Relaxed structures: amorphous Co72P19B9

A learned potential made each cell by melting and quenching, and DFT then relaxed it at 0 K.

A cell of the glass, with its volume free (9 B, 72 Co and 19 P atoms), relaxed in r2SCAN:
100
Lattice="10.1451 0 0 0 10.1451 0 0 0 10.1451" pbc="T T T"
Co 0.855 3.476 0.087
Co 5.462 4.321 0.228
P 7.689 4.455 0.292
Co 8.186 8.418 0.332
Co 3.048 4.29 0.548
Co 0.437 7.59 0.761
Co 8.831 0.753 0.938
P 6.037 8.176 0.892
Co 2.487 1.152 1.116
Co 4.559 6.525 1.134
Co 8.847 6.031 1.183
Co 4.221 9.295 1.229
P 2.536 7.915 1.301
Co 4.462 2.322 1.426
Co 6.883 2.589 1.35
Co 6.602 0.143 1.703
P 0.439 1.821 1.715
Co 0.741 9.74 1.665
Co 9.177 3.502 1.775
Co 6.707 5.103 2.26
P 0.388 5.158 2.341
P 9.201 8.245 2.338
Co 1.824 3.426 2.421
Co 4.487 4.404 2.411
Co 2.413 5.989 2.376
Co 7.132 7.832 2.711
P 3.824 0.701 2.9
Co 8.315 1.42 3.162
Co 2.952 8.646 3.257
P 7.532 3.414 3.406
Co 1.685 0.918 3.486
Co 5.788 1.769 3.581
Co 0.546 7.266 3.59
Co 5.238 9.33 3.552
Co 8.825 5.209 3.685
Co 4.769 6.745 3.655
P 7.374 9.756 3.958
Co 3.584 2.738 4.065
P 3.443 5.094 4.136
Co 9.666 9.604 4.06
P 6.829 6.179 4.183
Co 1.198 4.98 4.387
Co 5.654 4.325 4.634
P 1.532 9.014 4.719
P 9.603 1.594 4.921
Co 8.548 7.475 4.864
Co 1.385 2.709 4.992
Co 2.533 6.942 5.103
Co 3.585 0.421 5.189
B 9.854 6.027 5.238
Co 6.382 8.002 5.292
P 4.226 8.311 5.297
Co 7.548 2.503 5.399
Co 6.095 0.293 5.663
Co 9.608 3.935 5.687
Co 5.011 2.339 5.928
Co 1.072 0.518 5.96
Co 7.682 5.243 6.038
Co 2.963 4.445 6.055
Co 0.26 7.961 6.153
Co 8.466 9.762 6.263
B 6.336 3.775 6.592
Co 1.003 5.745 6.749
Co 2.812 2.283 6.78
B 1.107 3.692 6.831
B 9.129 6.393 6.854
Co 2.673 8.894 6.855
Co 9.573 1.937 7.225
B 8.09 3.359 7.152
Co 5.726 6.052 7.184
Co 5.188 8.481 7.269
Co 3.376 6.538 7.363
Co 7.577 7.715 7.416
B 6.763 9.737 7.461
Co 4.486 0.639 7.613
Co 6.917 1.672 7.631
P 2.082 0.579 7.926
Co 4.617 3.775 7.855
Co 0.278 9.426 7.947
Co 9.564 4.46 8.092
P 1.526 7.503 8.056
B 0.895 2.813 8.396
Co 6.948 4.306 8.421
Co 2.268 4.423 8.375
Co 9.529 7.172 8.653
Co 8.405 0.095 8.758
P 4.371 5.659 9.091
Co 2.971 2.321 9.205
Co 4.308 7.933 9.259
Co 5.532 2.165 9.409
Co 8.541 2.567 9.426
Co 6.06 9.716 9.397
Co 0.602 1.108 9.522
Co 6.689 6.548 9.582
Co 2.111 9.121 9.622
P 4.062 0.484 9.769
P 0.357 5.581 9.842
Co 2.395 6.488 9.799
B 9.981 9.311 9.917
B 7.162 1.141 10.061

A cell of the glass, with its volume free (9 B, 72 Co and 19 P atoms), relaxed in r2SCAN:
100
Lattice="10.1098 0 0 0 10.1098 0 0 0 10.1098" pbc="T T T"
P 8.103 2.446 0.135
Co 3.554 6.316 0.151
P 4.101 1.868 0.273
Co 7.384 6.994 0.262
B 8.695 8.551 0.273
Co 1.874 9.984 0.511
Co 7.851 0.364 0.804
Co 7.056 4.347 0.756
Co 4.384 4.014 0.917
Co 9.716 6.797 0.926
Co 10.021 1.588 0.999
Co 9.62 4.115 1.036
P 5.702 6.08 1.204
Co 1.78 5.048 1.312
Co 4.003 8.708 1.5
Co 1.862 7.536 1.615
Co 10.04 9.263 1.654
P 6.077 9.604 1.72
Co 5.769 1.831 1.824
P 1.412 2.794 2.091
Co 3.117 1.478 2.17
Co 7.996 8.452 2.311
Co 8.074 2.703 2.375
Co 7.862 5.9 2.419
Co 3.96 6.09 2.413
B 2.3 9.459 2.472
B 9.044 0.722 2.583
Co 5.852 4.218 2.911
Co 5.875 7.662 2.904
P 0.019 6.214 2.957
Co 0.879 0.789 3.081
Co 3.164 3.976 3.185
Co 7.274 0.617 3.403
Co 0.592 4.169 3.464
P 4.566 2.243 3.643
Co 3.426 8.079 3.683
Co 5.072 9.892 3.704
Co 2.091 6.122 3.765
Co 0.834 8.305 3.809
Co 8.384 4.448 4.197
Co 2.818 0.236 4.253
Co 9.385 2.072 4.343
Co 8.612 7.3 4.258
B 6.997 8.645 4.418
Co 6.809 2.643 4.47
Co 6.372 5.916 4.479
P 4.121 6.009 4.706
Co 8.86 9.722 4.666
Co 2.184 2.547 4.847
P 0.9 0.031 5.182
Co 4.728 3.852 5.259
Co 0.315 5.948 5.355
Co 5.224 7.95 5.376
B 4.088 9.553 5.499
P 0.424 3.779 5.599
B 8.033 1.303 5.675
Co 4.442 1.44 5.658
Co 6.453 0.025 5.787
Co 2.512 8.315 5.899
P 8.406 6.085 6.049
Co 2.585 5.007 6.074
Co 6.97 4.49 6.225
Co 0.043 8.359 6.227
Co 7.703 8.164 6.363
B 3.331 3.024 6.544
Co 8.804 2.924 6.617
Co 2.419 0.657 6.652
Co 9.911 0.812 6.846
Co 6.412 2.267 6.797
Co 4.947 5.795 6.756
P 1.265 6.766 7.142
Co 1.523 3.019 7.341
P 5.856 7.693 7.41
Co 4.276 9.297 7.503
B 8.864 9.36 7.491
P 5.179 3.819 7.621
Co 9.792 5.011 7.692
Co 7.394 6.242 7.945
Co 3.368 7.003 7.894
P 5.848 0.59 8.005
Co 3.968 1.938 8.126
Co 7.936 1.165 8.285
Co 1.623 8.871 8.297
Co 7.651 3.86 8.433
Co 3.245 4.508 8.527
P 1.405 1.018 8.577
Co 9.405 7.586 8.555
Co 7.346 8.946 8.796
Co 9.847 2.585 8.883
Co 5.535 5.256 9.227
P 1.106 4.306 9.301
Co 1.41 6.454 9.314
Co 9.711 9.999 9.279
Co 5.969 2.566 9.428
Co 5.306 7.744 9.45
P 3.365 8.678 9.546
P 8.701 5.478 9.605
Co 5.184 0.079 9.938
Co 2.094 2.504 10.066
B 0.587 8.298 10.055

A cell of the glass, with its volume free (9 B, 72 Co and 19 P atoms), relaxed in r2SCAN:
100
Lattice="10.1511 0 0 0 10.1511 0 0 0 10.1511" pbc="T T T"
Co 7.265 2.984 0.023
B 0.353 7.774 0.039
P 4.859 9.623 0.099
Co 9.184 9.406 0.224
P 6.893 7.12 0.324
P 1.472 4.706 0.435
Co 2.257 6.889 0.641
B 5.543 3.342 0.977
Co 7.775 5.174 1.004
Co 3.279 0.704 1.112
Co 5.663 1.302 1.101
Co 10.041 6.065 1.097
Co 9.866 3.449 1.312
Co 2.108 2.895 1.527
Co 4.043 4.614 1.523
Co 3.759 8.472 1.509
Co 0.533 0.747 1.713
Co 6.437 9.007 1.736
Co 8.133 1.11 1.761
B 4.085 2.487 1.831
Co 5.545 6.607 1.851
Co 0.453 8.354 1.973
B 3.548 6.569 2.167
P 7.808 3.261 2.317
Co 8.12 7.142 2.42
Co 1.884 5.245 2.522
P 8.807 9.324 2.648
P 2.232 9.67 2.659
B 0.506 6.615 2.932
P 6.381 0.641 3.076
Co 5.666 2.874 3.081
Co 9.358 4.967 3.156
Co 4.146 0.942 3.349
Co 6.713 4.999 3.266
Co 9.681 2.261 3.374
Co 2.288 7.552 3.461
Co 3.347 3.491 3.621
B 6.333 6.939 3.631
Co 4.698 8.156 3.639
P 1.027 3.742 3.842
Co 4.333 5.764 3.821
Co 0.379 9.944 4.009
Co 8.248 0.648 4.232
Co 1.832 1.648 4.268
Co 9.712 7.68 4.325
Co 7.151 8.66 4.305
Co 7.62 3.126 4.732
Co 8.021 6.255 4.731
Co 2.788 9.595 4.815
Co 1.081 5.894 4.867
Co 5.97 1.317 5.096
Co 5.401 4.027 5.23
P 4.941 9.584 5.23
Co 3.875 2.195 5.497
Co 9.391 4.362 5.485
P 3.334 4.927 5.553
Co 5.864 6.989 5.644
Co 9.918 1.6 5.736
Co 3.415 7.303 5.694
B 1.071 0.02 5.845
Co 1.548 3.57 5.949
Co 9.151 9.249 6.04
Co 1.219 8.108 6.079
B 7.736 7.669 6.159
P 7.702 1.221 6.299
Co 7.177 4.957 6.413
Co 9.418 6.685 6.812
Co 6.583 9.31 6.771
Co 2.055 1.384 6.898
Co 2.047 5.805 7.069
Co 3.927 9.705 7.151
Co 8.446 2.974 7.409
P 0.139 4.627 7.398
Co 4.693 5.624 7.37
Co 5.84 3.111 7.53
Co 3.434 3.662 7.457
P 4.94 7.877 7.566
P 4.132 1.666 7.719
P 0.167 1.898 7.827
B 8.316 8.332 7.774
P 1.855 9.635 7.854
Co 8.614 0.301 8.029
Co 6.822 6.745 7.99
Co 0.134 8.473 8.292
Co 2.742 7.657 8.355
P 7.369 4.572 8.588
Co 5.685 0.726 8.758
Co 0.799 6.177 8.932
Co 1.535 3.194 8.988
Co 3.2 5.233 9.259
Co 6.935 8.889 9.275
Co 9.382 4.36 9.372
Co 8.741 6.986 9.383
Co 4.717 7.216 9.66
Co 9.599 1.777 9.83
Co 4.018 2.748 9.785
Co 5.552 4.887 9.756
P 7.552 0.818 9.869
P 1.655 1.356 10.089
Co 1.723 9.279 10.101

A cell of the glass, with its volume free (9 B, 72 Co and 19 P atoms), relaxed in r2SCAN:
100
Lattice="10.1415 0 0 0 10.1415 0 0 0 10.1415" pbc="T T T"
Co 5.791 8.803 0.015
Co 3.702 2.692 0.167
Co 8.81 6.48 0.203
P 3.227 0.47 0.57
Co 3.734 6.798 0.835
P 9.557 8.394 0.834
Co 10.092 4.343 0.862
Co 1.133 6.596 1.061
Co 1.574 9.141 1.172
Co 5.274 1.207 1.324
Co 7.452 2.384 1.463
Co 9.907 1.937 1.612
P 2.076 3.472 1.581
Co 5.476 3.837 1.613
Co 7.607 5.063 1.583
Co 8.419 10.081 1.792
Co 4.135 9.032 1.883
P 6.301 9.474 2.119
Co 2.084 1.321 2.17
Co 7.652 7.639 2.156
Co 5.521 6.111 2.333
Co 2.974 5.303 2.595
P 8.873 3.612 2.678
P 0.355 0.169 2.758
Co 10.046 8.036 2.925
Co 3.713 2.814 3.091
P 5.922 2.376 3.229
P 3.684 7.439 3.236
Co 0.875 3.73 3.355
Co 9.046 5.765 3.402
P 1.05 6.109 3.365
B 4.753 4.408 3.499
Co 8.696 1.504 3.656
B 7.005 6.431 3.731
Co 2.163 9.298 3.672
Co 5.118 0.429 3.774
Co 5.739 8.053 3.796
Co 6.745 4.415 3.903
Co 7.592 9.541 4.043
B 8.389 7.647 4.208
P 3.086 1.058 4.256
Co 4.687 5.981 4.685
Co 9.864 9.677 4.729
Co 8.966 3.561 4.862
Co 2.394 6.841 4.926
Co 6.742 1.848 5.222
Co 9.984 7.183 5.389
Co 3.916 8.772 5.379
Co 2.576 2.8 5.492
Co 4.898 3.584 5.489
Co 0.874 4.897 5.504
Co 7.882 5.97 5.546
P 1.404 8.62 5.564
P 6.008 9.518 5.57
P 0.468 2.597 5.862
P 3.146 4.898 5.888
Co 8.838 1.13 6.04
P 7.158 3.946 6.03
Co 1.86 0.539 6.11
Co 4.426 0.986 6.164
Co 8.018 8.455 6.264
Co 5.928 7.146 6.35
B 3.902 7.001 6.513
B 9.869 5.873 6.86
Co 0.059 9.329 7.221
Co 9.263 4.049 7.282
Co 6.646 0.3 7.421
Co 2.501 8.302 7.405
P 5.226 2.474 7.506
Co 2.135 6.032 7.481
B 3.294 10.137 7.468
B 9.675 7.458 7.599
Co 4.851 8.884 7.625
Co 7.409 2.55 7.675
Co 1.521 3.82 7.673
Co 6.165 4.855 7.769
Co 0.335 1.741 7.865
Co 2.847 1.982 7.926
Co 3.901 4.183 7.967
Co 8.076 6.307 7.991
P 8.646 0.556 8.166
P 6.454 7.624 8.446
Co 4.309 6.669 8.497
Co 1.864 0.088 8.908
Co 0.219 5.691 8.861
Co 8.382 8.613 8.897
Co 4.668 0.757 8.965
B 0.091 3.694 9.064
Co 0.737 8.078 9.193
Co 7.957 4.407 9.423
B 2.284 6.847 9.429
Co 6.043 2.837 9.627
Co 3.432 8.663 9.612
Co 8.875 2.351 9.662
Co 7.122 0.65 9.911
Co 1.317 2.345 9.931
Co 2.329 4.803 9.909
Co 9.914 0.218 9.952
P 4.588 4.846 9.967
Co 6.269 6.221 10.108
